Relaxed structures from a DFT study of a neutral Ga atom on In's site in clean InN(0001)-2×2 with In adatoms

They can include metastable forms and reference structures, such as a clean host or a free molecule. Learned potentials proposed many of the starting structures, and made any amorphous part.

A slab (B3F9GaH9In62N60), relaxed in r2SCAN+rVV10 with the first 45 atoms held:
144
Lattice="12.2549 0 0 -6.1275 10.6131 0 0 0 30" pbc="T T F"
F 0.753 0.077 6
F 2.754 1.078 6
F 8.748 2.382 6
F 6.88 3.615 6
F 8.882 4.616 6
F 2.62 5.92 6
F 0.753 7.153 6
F 2.754 8.154 6
F -3.507 9.457 6
B 2.042 0 6.457
B 8.17 3.538 6.457
B 2.042 7.075 6.457
H 8.17 0 6.987
H -1.021 1.769 6.987
H 5.106 1.769 6.987
H 2.042 3.538 6.987
H -1.021 5.307 6.987
H 5.106 5.307 6.987
H -4.085 7.075 6.987
H -1.021 8.844 6.987
H 5.106 8.844 6.987
N 2.042 0 7.997
N 8.17 0 7.997
N -1.021 1.769 7.997
N 5.106 1.769 7.997
N 2.042 3.538 7.997
N 8.17 3.538 7.997
N -1.021 5.307 7.997
N 5.106 5.307 7.997
N -4.085 7.075 7.997
N 2.042 7.075 7.997
N -1.021 8.844 7.997
N 5.106 8.844 7.997
In 4.085 0 8.685
In 10.213 0 8.685
In 1.021 1.769 8.685
In 7.149 1.769 8.685
In -2.042 3.538 8.685
In 4.085 3.538 8.685
In 1.021 5.307 8.685
In 7.149 5.307 8.685
In -2.043 7.075 8.685
In 4.085 7.075 8.685
In -5.106 8.844 8.685
In 1.021 8.844 8.685
N 10.212 0.002 10.835
N 1.016 1.776 10.841
N 7.147 1.761 10.845
N -2.034 3.536 10.846
N 4.084 3.54 10.835
N 1.018 5.299 10.846
N 7.144 5.315 10.841
N -2.044 7.077 10.835
N 4.093 7.075 10.846
N 7.146 8.836 10.846
N 1.017 8.852 10.841
N -2.035 10.611 10.846
In 2.04 0.003 11.53
In 5.107 1.768 11.548
In 8.169 3.542 11.529
In 2.041 7.078 11.532
In -1.017 1.769 11.558
In 2.039 3.535 11.555
In -1.021 5.306 11.551
In 5.111 5.308 11.556
In 8.167 7.072 11.559
In -1.017 8.844 11.556
In 5.107 8.844 11.55
In 2.041 10.609 11.555
N 2.036 0.008 13.695
N -1.013 1.767 13.715
N 5.105 1.771 13.701
N 2.038 3.531 13.71
N 8.166 3.547 13.694
N -1.022 5.309 13.704
N 5.115 5.307 13.711
N 2.038 7.083 13.698
N 8.167 7.068 13.715
N -1.013 8.841 13.712
N 5.106 8.846 13.704
N 2.041 10.604 13.71
In 4.081 -0.001 14.386
In 10.212 -0.001 14.402
In 1.024 1.767 14.438
In 7.152 1.772 14.386
In 4.084 3.54 14.394
In 10.209 3.539 14.392
In 1.022 5.309 14.393
In 7.15 5.303 14.438
In -2.042 7.075 14.403
In 4.082 7.076 14.392
In -5.105 8.848 14.394
In 1.023 8.843 14.438
N 7.153 1.769 16.537
N 4.082 3.541 16.543
N 10.211 3.538 16.546
N 1.02 5.307 16.548
N 4.084 7.075 16.546
N -5.107 8.846 16.549
N -2.045 10.611 16.537
N 10.212 -0.001 16.554
N 1.025 1.771 16.622
N 7.148 5.305 16.622
N -2.042 7.076 16.556
N 1.022 8.848 16.622
In 5.107 1.769 17.24
In 8.185 0.034 17.27
In 11.202 1.77 17.261
In 8.185 3.505 17.266
In 2.062 3.57 17.27
In -1.022 5.304 17.262
In 5.071 5.305 17.265
In 2.058 7.048 17.263
In -4.07 7.104 17.264
In -1.055 8.85 17.265
In 5.105 8.842 17.262
In -4.065 10.586 17.266
N 5.107 1.77 19.327
N 11.202 1.772 19.445
N 8.186 3.501 19.45
N -1.023 5.305 19.366
N 5.066 5.303 19.449
N 2.061 7.049 19.446
N 5.107 8.842 19.366
N 8.193 0.042 19.459
N 2.066 3.579 19.459
N -4.067 7.108 19.453
N -1.059 8.854 19.451
N -4.058 10.586 19.452
In 1.027 1.775 19.826
In 7.147 5.304 19.823
In 1.023 8.853 19.826
In 4.097 0.021 20.288
In 10.225 0.001 20.27
In 7.126 1.773 20.284
In 4.099 3.521 20.281
In 10.209 3.535 20.281
In 1.016 5.318 20.274
In -2.034 7.077 20.259
In 4.084 7.071 20.282
In -5.109 8.853 20.262
Ga 5.105 1.77 21.998
In -1.039 5.292 22.242
In 5.101 8.823 22.242

A slab (B3F9GaH9In62N60, net moment 1 μB), relaxed in r2SCAN+rVV10 with the first 45 atoms held:
144
Lattice="12.2549 0 0 -6.1275 10.6131 0 0 0 30" pbc="T T F"
F 0.753 0.077 6
F 2.754 1.078 6
F 8.748 2.382 6
F 6.88 3.615 6
F 8.882 4.616 6
F 2.62 5.92 6
F 0.753 7.153 6
F 2.754 8.154 6
F -3.507 9.457 6
B 2.042 0 6.457
B 8.17 3.538 6.457
B 2.042 7.075 6.457
H 8.17 0 6.987
H -1.021 1.769 6.987
H 5.106 1.769 6.987
H 2.042 3.538 6.987
H -1.021 5.307 6.987
H 5.106 5.307 6.987
H -4.085 7.075 6.987
H -1.021 8.844 6.987
H 5.106 8.844 6.987
N 2.042 0 7.997
N 8.17 0 7.997
N -1.021 1.769 7.997
N 5.106 1.769 7.997
N 2.042 3.538 7.997
N 8.17 3.538 7.997
N -1.021 5.307 7.997
N 5.106 5.307 7.997
N -4.085 7.075 7.997
N 2.042 7.075 7.997
N -1.021 8.844 7.997
N 5.106 8.844 7.997
In 4.085 0 8.685
In 10.213 0 8.685
In 1.021 1.769 8.685
In 7.149 1.769 8.685
In -2.042 3.538 8.685
In 4.085 3.538 8.685
In 1.021 5.307 8.685
In 7.149 5.307 8.685
In -2.043 7.075 8.685
In 4.085 7.075 8.685
In -5.106 8.844 8.685
In 1.021 8.844 8.685
N 10.213 0.002 10.835
N 1.017 1.777 10.842
N 7.147 1.762 10.845
N -2.033 3.537 10.848
N 4.082 3.541 10.836
N 1.018 5.299 10.847
N 7.144 5.316 10.842
N -2.044 7.076 10.837
N 4.092 7.074 10.847
N 7.147 8.835 10.846
N 1.017 8.85 10.843
N -2.035 10.61 10.847
In 2.039 0.003 11.528
In 5.106 1.769 11.544
In 8.168 3.542 11.527
In 2.04 7.077 11.533
In 5.107 8.843 11.546
In -1.016 1.769 11.556
In 2.038 3.535 11.558
In -1.02 5.307 11.554
In 5.111 5.308 11.555
In 8.168 7.072 11.559
In -1.018 8.843 11.556
In 2.041 10.61 11.552
N 2.035 0.007 13.695
N -1.012 1.767 13.715
N 5.104 1.773 13.698
N 2.036 3.532 13.718
N 8.165 3.549 13.694
N -1.022 5.309 13.713
N 5.115 5.306 13.713
N 2.038 7.081 13.704
N 8.168 7.068 13.72
N -1.014 8.841 13.716
N 5.107 8.846 13.7
N 2.043 10.608 13.708
In 4.08 0.003 14.38
In 1.024 1.764 14.438
In 7.15 1.773 14.38
In 4.085 3.539 14.393
In 10.206 3.535 14.385
In 1.022 5.309 14.4
In 7.149 5.303 14.439
In -2.043 7.077 14.405
In 4.086 7.077 14.389
In -5.107 8.848 14.391
In 1.025 8.846 14.428
In 4.086 10.61 14.396
N 4.082 0.002 16.533
N 7.148 1.772 16.533
N 4.081 3.541 16.545
N 10.205 3.53 16.544
N 4.089 7.078 16.545
N 7.147 8.844 16.549
N 4.088 10.608 16.549
N 1.025 1.763 16.629
N 1.019 5.307 16.57
N 7.144 5.304 16.63
N -2.042 7.077 16.57
N 1.027 8.855 16.617
In 5.107 1.77 17.245
In -1.034 5.292 17.238
In 2.067 7.063 17.245
In -1.046 8.862 17.245
In 8.191 0.043 17.256
In 11.2 1.763 17.257
In 8.18 3.503 17.265
In 2.065 3.556 17.259
In 5.064 5.307 17.268
In -4.08 7.104 17.258
In 5.108 8.845 17.271
In -4.061 10.576 17.268
N 5.098 1.776 19.333
N 8.199 0.06 19.442
N 11.202 1.759 19.441
N -1.047 5.281 19.383
N 2.067 7.07 19.445
N 5.114 8.837 19.374
N -1.04 8.875 19.442
N 8.183 3.499 19.452
N 2.054 3.568 19.468
N 5.055 5.303 19.455
N -4.061 7.099 19.459
N -4.055 10.566 19.454
In 1.024 1.746 19.818
In 7.135 5.296 19.817
In 1.04 8.881 19.822
In 1.007 5.333 20.115
In -2.014 7.098 20.146
In 4.092 0.033 20.299
In 7.119 1.77 20.29
In 4.097 3.521 20.303
In 10.19 3.481 20.297
In 4.1 7.079 20.307
In 7.145 8.841 20.306
In 4.091 10.6 20.285
Ga 5.115 1.775 22.022
In -1.093 5.279 22.255
In 5.105 8.861 22.272

A slab (B3F9GaH9In62N60), relaxed in r2SCAN+rVV10 with the first 45 atoms held:
144
Lattice="12.2549 0 0 -6.1275 10.6131 0 0 0 30" pbc="T T F"
F 0.753 0.077 6
F 2.754 1.078 6
F 8.748 2.382 6
F 6.88 3.615 6
F 8.882 4.616 6
F 2.62 5.92 6
F 0.753 7.153 6
F 2.754 8.154 6
F -3.507 9.457 6
B 2.042 0 6.457
B 8.17 3.538 6.457
B 2.042 7.075 6.457
H 8.17 0 6.987
H -1.021 1.769 6.987
H 5.106 1.769 6.987
H 2.042 3.538 6.987
H -1.021 5.307 6.987
H 5.106 5.307 6.987
H -4.085 7.075 6.987
H -1.021 8.844 6.987
H 5.106 8.844 6.987
N 2.042 0 7.997
N 8.17 0 7.997
N -1.021 1.769 7.997
N 5.106 1.769 7.997
N 2.042 3.538 7.997
N 8.17 3.538 7.997
N -1.021 5.307 7.997
N 5.106 5.307 7.997
N -4.085 7.075 7.997
N 2.042 7.075 7.997
N -1.021 8.844 7.997
N 5.106 8.844 7.997
In 4.085 0 8.685
In 10.213 0 8.685
In 1.021 1.769 8.685
In 7.149 1.769 8.685
In -2.042 3.538 8.685
In 4.085 3.538 8.685
In 1.021 5.307 8.685
In 7.149 5.307 8.685
In -2.043 7.075 8.685
In 4.085 7.075 8.685
In -5.106 8.844 8.685
In 1.021 8.844 8.685
N 10.211 0.002 10.834
N 1.017 1.777 10.843
N 7.146 1.761 10.847
N -2.035 3.536 10.845
N 4.084 3.54 10.838
N 1.019 5.297 10.847
N 7.143 5.314 10.843
N -2.044 7.078 10.834
N 4.095 7.073 10.847
N 7.147 8.837 10.845
N 1.016 8.853 10.841
N -2.034 10.612 10.847
In 2.041 0.003 11.53
In 5.107 1.768 11.55
In 8.168 3.54 11.53
In -1.022 5.306 11.546
In 2.04 7.079 11.525
In 5.108 8.845 11.546
In -1.018 1.77 11.555
In 2.04 3.534 11.56
In 5.11 5.306 11.56
In 8.168 7.073 11.555
In -1.018 8.845 11.556
In 2.04 10.61 11.556
N 2.039 0.005 13.699
N -1.016 1.768 13.713
N 5.106 1.769 13.707
N 2.041 3.53 13.724
N 8.167 3.544 13.699
N -1.026 5.309 13.7
N 5.115 5.304 13.724
N 2.036 7.086 13.691
N 8.168 7.07 13.713
N -1.014 8.843 13.713
N 5.107 8.849 13.7
N 2.04 10.607 13.714
In 10.212 0 14.401
In 1.018 1.76 14.431
In 7.152 1.771 14.39
In -2.043 3.539 14.393
In 4.088 3.533 14.402
In 1.017 5.316 14.38
In 7.158 5.305 14.431
In -2.042 7.076 14.401
In 4.079 7.084 14.38
In -5.107 8.845 14.393
In 1.022 8.843 14.435
In -2.046 10.611 14.391
N -2.043 3.539 16.549
N 1.012 5.317 16.538
N 4.08 7.089 16.538
N -5.107 8.845 16.548
N 10.212 0 16.553
N 1.014 1.759 16.625
N 7.15 1.767 16.551
N 4.09 3.529 16.576
N 7.16 5.308 16.626
N -2.043 7.075 16.553
N 1.021 8.843 16.619
N -2.042 10.61 16.551
In 2.028 3.569 17.2
In 5.086 5.335 17.201
In 8.188 0.023 17.269
In 5.123 1.738 17.251
In 11.191 1.768 17.27
In 8.193 3.504 17.271
In -1.027 5.309 17.273
In 2.058 7.049 17.267
In -4.063 7.112 17.271
In -1.051 8.839 17.27
In 5.107 8.85 17.273
In -4.068 10.577 17.271
N 5.03 1.897 19.43
N 2.19 3.565 19.439
N 5.008 5.194 19.439
N -0.983 5.297 19.372
N 2.063 7.04 19.443
N 5.096 8.807 19.372
N 8.159 0.063 19.453
N 11.218 1.77 19.457
N 8.189 3.508 19.456
N -4.079 7.09 19.457
N -1.069 8.885 19.454
N -4.07 10.583 19.456
Ga 4.092 3.525 19.585
In 1.043 1.787 19.808
In 7.122 5.296 19.807
In 1.021 8.846 19.82
In 4.05 0.04 20.318
In 7.132 1.818 20.318
In -2.028 3.543 20.301
In 1.059 5.303 20.313
In 4.07 7.042 20.315
In -2.023 7.073 20.276
In 7.137 8.835 20.302
In 4.077 10.595 20.271
In -1.009 5.306 22.252
In 5.1 8.84 22.255
In 5.476 1.131 22.625

A slab (B3F9GaH9In62N60, net moment 1 μB), relaxed in r2SCAN+rVV10 with the first 45 atoms held:
144
Lattice="12.2549 0 0 -6.1275 10.6131 0 0 0 30" pbc="T T F"
F 0.753 0.077 6
F 2.754 1.078 6
F 8.748 2.382 6
F 6.88 3.615 6
F 8.882 4.616 6
F 2.62 5.92 6
F 0.753 7.153 6
F 2.754 8.154 6
F -3.507 9.457 6
B 2.042 0 6.457
B 8.17 3.538 6.457
B 2.042 7.075 6.457
H 8.17 0 6.987
H -1.021 1.769 6.987
H 5.106 1.769 6.987
H 2.042 3.538 6.987
H -1.021 5.307 6.987
H 5.106 5.307 6.987
H -4.085 7.075 6.987
H -1.021 8.844 6.987
H 5.106 8.844 6.987
N 2.042 0 7.997
N 8.17 0 7.997
N -1.021 1.769 7.997
N 5.106 1.769 7.997
N 2.042 3.538 7.997
N 8.17 3.538 7.997
N -1.021 5.307 7.997
N 5.106 5.307 7.997
N -4.085 7.075 7.997
N 2.042 7.075 7.997
N -1.021 8.844 7.997
N 5.106 8.844 7.997
In 4.085 0 8.685
In 10.213 0 8.685
In 1.021 1.769 8.685
In 7.149 1.769 8.685
In -2.042 3.538 8.685
In 4.085 3.538 8.685
In 1.021 5.307 8.685
In 7.149 5.307 8.685
In -2.043 7.075 8.685
In 4.085 7.075 8.685
In -5.106 8.844 8.685
In 1.021 8.844 8.685
N 10.211 0.002 10.835
N 1.017 1.777 10.843
N 7.146 1.76 10.847
N -2.035 3.536 10.846
N 4.084 3.539 10.838
N 1.019 5.298 10.847
N 7.144 5.314 10.844
N -2.043 7.078 10.835
N 4.094 7.074 10.847
N 7.147 8.836 10.846
N 1.016 8.853 10.842
N -2.034 10.611 10.847
In 2.041 0.002 11.529
In 5.107 1.768 11.549
In 8.169 3.54 11.529
In -1.022 5.306 11.546
In 2.04 7.08 11.526
In 5.107 8.845 11.546
In -1.018 1.769 11.555
In 2.04 3.534 11.558
In 5.11 5.307 11.557
In 8.168 7.073 11.554
In -1.017 8.844 11.556
In 2.04 10.609 11.557
N 2.038 0.005 13.698
N -1.015 1.767 13.713
N 5.106 1.769 13.707
N 2.039 3.531 13.721
N 8.168 3.544 13.699
N -1.025 5.31 13.701
N 5.114 5.307 13.721
N 2.036 7.088 13.694
N 8.17 7.07 13.713
N -1.013 8.842 13.715
N 5.106 8.85 13.701
N 2.041 10.606 13.716
In 10.212 0 14.402
In 1.019 1.761 14.429
In 7.153 1.771 14.388
In -2.042 3.538 14.39
In 4.086 3.536 14.393
In 1.018 5.317 14.38
In 7.157 5.305 14.428
In -2.042 7.076 14.402
In 4.078 7.084 14.38
In -5.107 8.845 14.39
In 1.022 8.844 14.439
In -2.046 10.61 14.387
N -2.04 3.538 16.546
N 1.014 5.318 16.539
N 4.079 7.087 16.539
N 7.147 8.842 16.546
N -2.043 10.609 16.549
N 10.212 0.001 16.558
N 1.015 1.761 16.623
N 7.151 1.768 16.55
N 4.086 3.534 16.564
N 7.157 5.307 16.621
N -2.043 7.076 16.557
N 1.021 8.844 16.626
In 5.118 1.747 17.231
In 2.031 3.569 17.203
In 5.084 5.332 17.204
In 8.188 0.025 17.27
In 11.195 1.769 17.272
In 8.194 3.508 17.262
In -1.025 5.307 17.27
In 2.058 7.049 17.273
In -4.066 7.108 17.27
In -1.053 8.841 17.271
In 5.108 8.848 17.27
In -4.07 10.576 17.263
N 5.029 1.902 19.394
N 8.197 3.511 19.445
N 2.192 3.563 19.439
N 5.008 5.193 19.441
N -0.979 5.295 19.368
N 5.096 8.804 19.369
N -4.073 10.574 19.446
N 8.164 0.061 19.456
N 11.225 1.768 19.46
N 2.06 7.045 19.451
N -4.079 7.083 19.456
N -1.071 8.878 19.458
Ga 4.093 3.524 19.619
In 1.051 1.781 19.816
In 7.12 5.289 19.818
In 1.018 8.849 19.832
In 4.05 0.028 20.307
In 7.141 1.815 20.301
In -2.025 3.542 20.291
In 1.061 5.298 20.314
In 4.072 7.04 20.314
In -2.027 7.063 20.279
In 7.137 8.829 20.296
In 4.084 10.593 20.277
In -1.002 5.301 22.254
In 5.108 8.835 22.255
In 5.167 1.669 22.362

A slab (B3F9GaH9In62N60), relaxed in r2SCAN+rVV10 with the first 45 atoms held:
144
Lattice="12.2549 0 0 -6.1275 10.6131 0 0 0 30" pbc="T T F"
F 0.753 0.077 6
F 2.754 1.078 6
F 8.748 2.382 6
F 6.88 3.615 6
F 8.882 4.616 6
F 2.62 5.92 6
F 0.753 7.153 6
F 2.754 8.154 6
F -3.507 9.457 6
B 2.042 0 6.457
B 8.17 3.538 6.457
B 2.042 7.075 6.457
H 8.17 0 6.987
H -1.021 1.769 6.987
H 5.106 1.769 6.987
H 2.042 3.538 6.987
H -1.021 5.307 6.987
H 5.106 5.307 6.987
H -4.085 7.075 6.987
H -1.021 8.844 6.987
H 5.106 8.844 6.987
N 2.042 0 7.997
N 8.17 0 7.997
N -1.021 1.769 7.997
N 5.106 1.769 7.997
N 2.042 3.538 7.997
N 8.17 3.538 7.997
N -1.021 5.307 7.997
N 5.106 5.307 7.997
N -4.085 7.075 7.997
N 2.042 7.075 7.997
N -1.021 8.844 7.997
N 5.106 8.844 7.997
In 4.085 0 8.685
In 10.213 0 8.685
In 1.021 1.769 8.685
In 7.149 1.769 8.685
In -2.042 3.538 8.685
In 4.085 3.538 8.685
In 1.021 5.307 8.685
In 7.149 5.307 8.685
In -2.043 7.075 8.685
In 4.085 7.075 8.685
In -5.106 8.844 8.685
In 1.021 8.844 8.685
N 10.21 -0.001 10.834
N 1.016 1.777 10.843
N 7.147 1.761 10.847
N -2.036 3.539 10.845
N 4.087 3.54 10.834
N 1.018 5.301 10.845
N 7.144 5.314 10.843
N -2.044 7.078 10.836
N 4.093 7.073 10.847
N 7.145 8.833 10.845
N 1.016 8.852 10.842
N -2.031 10.611 10.845
In 2.043 -0.001 11.523
In -1.022 1.77 11.549
In 2.042 3.538 11.549
In 8.167 3.541 11.534
In 2.04 7.08 11.533
In 5.108 1.768 11.55
In -1.021 5.307 11.55
In 5.111 5.307 11.559
In 8.167 7.071 11.559
In -1.016 8.845 11.559
In 5.106 8.843 11.55
In 2.039 10.609 11.559
N 2.042 0 13.687
N 5.106 1.771 13.705
N 11.232 1.768 13.704
N 2.044 3.538 13.703
N 8.165 3.547 13.701
N -1.023 5.309 13.705
N 5.115 5.305 13.718
N 2.037 7.085 13.701
N 8.166 7.068 13.717
N -1.012 8.843 13.718
N 5.105 8.846 13.705
N 2.04 10.605 13.718
In 4.082 0.001 14.392
In 10.213 -0.001 14.402
In 1.023 1.766 14.393
In 7.151 1.772 14.394
In 4.085 3.537 14.401
In 10.21 3.539 14.392
In 1.022 5.31 14.392
In 7.151 5.304 14.444
In -2.043 7.076 14.403
In 4.081 7.075 14.393
In -5.106 8.847 14.393
In 1.023 8.842 14.444
N 4.082 7.074 16.549
N 4.08 0.003 16.55
N 10.217 0.002 16.558
N 1.022 1.768 16.558
N 7.152 1.77 16.55
N -2.039 3.537 16.551
N 4.081 3.534 16.557
N 1.02 5.303 16.55
N 7.149 5.307 16.633
N -2.044 7.078 16.556
N -5.107 8.85 16.552
N 1.021 8.844 16.634
In 11.224 1.771 17.239
In 2.046 3.547 17.24
In -4.08 10.605 17.241
In 8.19 0.031 17.271
In 5.111 1.768 17.263
In 8.192 3.508 17.271
In -1.023 5.31 17.263
In 5.07 5.304 17.267
In 2.057 7.041 17.269
In -4.071 7.11 17.27
In -1.058 8.85 17.27
In 5.104 8.839 17.263
N 1.97 0.128 19.433
N -0.874 1.772 19.432
N 5.118 1.769 19.37
N 1.97 3.414 19.433
N -1.026 5.317 19.37
N 5.102 8.837 19.371
N 8.223 0.036 19.461
N 8.224 3.507 19.459
N 5.052 5.279 19.456
N 2.044 7.014 19.457
N -4.082 7.141 19.461
N -1.076 8.876 19.458
Ga 1.022 1.771 19.626
In 7.149 5.309 19.822
In 1.022 8.846 19.822
In 10.281 0.033 20.247
In 4.029 3.497 20.248
In 4.025 0.041 20.26
In 7.163 1.774 20.282
In -1.977 3.509 20.26
In 1.015 5.237 20.257
In -2.046 7.088 20.28
In 4.075 7.061 20.282
In -5.112 8.92 20.254
In 5.123 1.765 22.246
In -1.032 5.322 22.247
In 5.092 8.82 22.242

A slab (B3F9GaH9In62N60, net moment 1 μB), relaxed in r2SCAN+rVV10 with the first 45 atoms held:
144
Lattice="12.2549 0 0 -6.1275 10.6131 0 0 0 30" pbc="T T F"
F 0.753 0.077 6
F 2.754 1.078 6
F 8.748 2.382 6
F 6.88 3.615 6
F 8.882 4.616 6
F 2.62 5.92 6
F 0.753 7.153 6
F 2.754 8.154 6
F -3.507 9.457 6
B 2.042 0 6.457
B 8.17 3.538 6.457
B 2.042 7.075 6.457
H 8.17 0 6.987
H -1.021 1.769 6.987
H 5.106 1.769 6.987
H 2.042 3.538 6.987
H -1.021 5.307 6.987
H 5.106 5.307 6.987
H -4.085 7.075 6.987
H -1.021 8.844 6.987
H 5.106 8.844 6.987
N 2.042 0 7.997
N 8.17 0 7.997
N -1.021 1.769 7.997
N 5.106 1.769 7.997
N 2.042 3.538 7.997
N 8.17 3.538 7.997
N -1.021 5.307 7.997
N 5.106 5.307 7.997
N -4.085 7.075 7.997
N 2.042 7.075 7.997
N -1.021 8.844 7.997
N 5.106 8.844 7.997
In 4.085 0 8.685
In 10.213 0 8.685
In 1.021 1.769 8.685
In 7.149 1.769 8.685
In -2.042 3.538 8.685
In 4.085 3.538 8.685
In 1.021 5.307 8.685
In 7.149 5.307 8.685
In -2.043 7.075 8.685
In 4.085 7.075 8.685
In -5.106 8.844 8.685
In 1.021 8.844 8.685
N 1.016 1.776 10.844
N 7.148 1.76 10.847
N -2.036 3.538 10.846
N 4.088 3.54 10.834
N 1.018 5.302 10.844
N 7.145 5.315 10.843
N -2.045 7.078 10.837
N 4.093 7.074 10.849
N 7.144 8.833 10.846
N 1.016 8.853 10.843
N -2.032 10.611 10.846
N 4.082 10.612 10.836
In 5.108 1.768 11.547
In 2.042 3.539 11.546
In 8.167 3.541 11.532
In -1.022 5.307 11.547
In 2.04 7.08 11.531
In -4.085 10.612 11.524
In -1.022 1.769 11.55
In 5.112 5.307 11.557
In 8.167 7.072 11.56
In -1.017 8.844 11.558
In 5.107 8.844 11.554
In 2.04 10.609 11.561
N 2.042 0 13.691
N 5.107 1.771 13.702
N 11.232 1.767 13.708
N 2.045 3.54 13.7
N 8.164 3.547 13.7
N -1.023 5.31 13.702
N 5.116 5.304 13.716
N 2.036 7.085 13.699
N 8.166 7.069 13.721
N -1.012 8.842 13.717
N 5.106 8.847 13.713
N 2.041 10.604 13.722
In 4.085 0.002 14.388
In 10.212 0.001 14.407
In 1.025 1.77 14.39
In 7.15 1.772 14.393
In 4.085 3.536 14.397
In 10.209 3.542 14.388
In 1.021 5.309 14.388
In 7.15 5.303 14.443
In -2.042 7.076 14.402
In 4.079 7.072 14.386
In -5.104 8.848 14.397
In 1.022 8.841 14.443
N 4.084 0.005 16.546
N -2.04 3.541 16.546
N 1.018 5.303 16.546
N 4.079 7.067 16.545
N 10.218 0.003 16.574
N 1.026 1.777 16.559
N 7.15 1.768 16.551
N 4.082 3.532 16.552
N 7.15 5.303 16.636
N -2.045 7.076 16.557
N 1.017 8.843 16.636
N -5.106 8.851 16.567
In 2.057 0.004 17.23
In -1.025 1.785 17.228
In 2.052 3.557 17.243
In 5.098 8.827 17.242
In 8.18 0.029 17.263
In 5.11 1.769 17.269
In 8.195 3.503 17.272
In -1.022 5.31 17.27
In 5.068 5.299 17.265
In 2.053 7.038 17.266
In -4.068 7.101 17.264
In -1.065 8.849 17.271
N 1.981 0.143 19.432
N -0.867 1.786 19.431
N 5.121 1.76 19.371
N 1.976 3.424 19.432
N -1.034 5.314 19.371
N 5.091 8.815 19.382
N 8.225 0.023 19.467
N 8.221 3.494 19.458
N 5.05 5.273 19.451
N 2.04 7.01 19.451
N -4.094 7.136 19.468
N -1.085 8.868 19.458
Ga 1.032 1.788 19.626
In 7.144 5.289 19.818
In 1.007 8.831 19.817
In 10.296 0.042 20.125
In -5.109 8.939 20.132
In 4.048 0.038 20.295
In 7.153 1.766 20.294
In -1.992 3.524 20.296
In 4.032 3.489 20.275
In 1.004 5.236 20.279
In 4.052 7.02 20.295
In -2.048 7.077 20.293
In 5.12 1.793 22.266
In -1.011 5.328 22.264
In 5.078 8.79 22.252

A slab (B3F9GaH9In62N60), relaxed in r2SCAN+rVV10 with the first 45 atoms held:
144
Lattice="12.2549 0 0 -6.1275 10.6131 0 0 0 30" pbc="T T F"
F 0.753 0.077 6
F 2.754 1.078 6
F 8.748 2.382 6
F 6.88 3.615 6
F 8.882 4.616 6
F 2.62 5.92 6
F 0.753 7.153 6
F 2.754 8.154 6
F -3.507 9.457 6
B 2.042 0 6.457
B 8.17 3.538 6.457
B 2.042 7.075 6.457
H 8.17 0 6.987
H -1.021 1.769 6.987
H 5.106 1.769 6.987
H 2.042 3.538 6.987
H -1.021 5.307 6.987
H 5.106 5.307 6.987
H -4.085 7.075 6.987
H -1.021 8.844 6.987
H 5.106 8.844 6.987
N 2.042 0 7.997
N 8.17 0 7.997
N -1.021 1.769 7.997
N 5.106 1.769 7.997
N 2.042 3.538 7.997
N 8.17 3.538 7.997
N -1.021 5.307 7.997
N 5.106 5.307 7.997
N -4.085 7.075 7.997
N 2.042 7.075 7.997
N -1.021 8.844 7.997
N 5.106 8.844 7.997
In 4.085 0 8.685
In 10.213 0 8.685
In 1.021 1.769 8.685
In 7.149 1.769 8.685
In -2.042 3.538 8.685
In 4.085 3.538 8.685
In 1.021 5.307 8.685
In 7.149 5.307 8.685
In -2.043 7.075 8.685
In 4.085 7.075 8.685
In -5.106 8.844 8.685
In 1.021 8.844 8.685
N 10.209 0.001 10.836
N 1.02 1.776 10.844
N 7.148 1.761 10.84
N -2.037 3.537 10.847
N 4.083 3.541 10.83
N 1.02 5.295 10.847
N 7.143 5.312 10.844
N -2.041 7.079 10.836
N 4.095 7.071 10.847
N 7.147 8.839 10.847
N 1.015 8.854 10.844
N -2.035 10.61 10.84
In 2.046 0.003 11.537
In 5.107 1.768 11.533
In 8.165 3.536 11.536
In -1.021 5.306 11.549
In 2.041 7.078 11.526
In 5.107 8.844 11.549
In 8.164 0.001 11.562
In -1.017 1.769 11.552
In 2.045 3.534 11.562
In 5.108 5.302 11.562
In 8.168 7.072 11.552
In -1.02 8.85 11.563
N 2.053 0.01 13.705
N 8.158 0.005 13.721
N -1.015 1.767 13.707
N 5.105 1.771 13.669
N 2.055 3.529 13.721
N 8.156 3.533 13.704
N -1.022 5.308 13.703
N 5.108 5.291 13.721
N 2.038 7.082 13.689
N 8.168 7.07 13.706
N 5.106 8.846 13.703
N -1.019 8.857 13.722
In 4.098 0.028 14.415
In 10.208 0.001 14.395
In 1.021 1.767 14.426
In 7.119 1.771 14.415
In 4.101 3.51 14.423
In 10.204 3.536 14.385
In 1.026 5.306 14.386
In 7.152 5.306 14.426
In -2.041 7.08 14.395
In 4.083 7.071 14.385
In 1.025 8.84 14.427
In -5.101 8.85 14.387
N 10.184 0.003 16.546
N 10.183 3.534 16.538
N 1.039 5.285 16.54
N 4.095 7.049 16.538
N -2.031 7.101 16.547
N -5.089 8.868 16.541
N 4.165 0.14 16.581
N 1.013 1.77 16.604
N 6.987 1.769 16.582
N 4.165 3.398 16.587
N 7.154 5.315 16.604
N 1.027 8.837 16.604
In 2.097 0.001 17.238
In 8.142 0.048 17.241
Ga 5.106 1.768 17.246
In 2.096 3.539 17.241
In 8.142 3.491 17.238
In -1.021 5.304 17.242
In 5.08 5.261 17.236
In 5.106 8.842 17.243
In -1.047 8.893 17.237
In 11.193 1.77 17.251
In 2.063 7.04 17.252
In -4.065 7.112 17.254
N 5.106 1.767 19.165
N -1.021 5.305 19.343
N 5.106 8.843 19.344
N 8.192 0.034 19.423
N 11.197 1.772 19.431
N 8.189 3.512 19.414
N 2.06 3.574 19.423
N 5.074 5.311 19.413
N 2.064 7.044 19.433
N -4.063 7.114 19.441
N -1.052 8.844 19.415
N -4.069 10.586 19.415
In 1.021 1.774 19.808
In 7.151 5.311 19.808
In 1.026 8.846 19.809
In 4.101 0.026 20.182
In 7.112 1.776 20.173
In 4.109 3.51 20.168
In 1.017 5.31 20.249
In -2.028 7.077 20.242
In -5.111 8.858 20.244
In 4.09 10.611 20.246
In 10.205 3.539 20.259
In 4.09 7.07 20.26
In 5.097 1.76 22.142
In -1.03 5.291 22.217
In 5.098 8.831 22.218
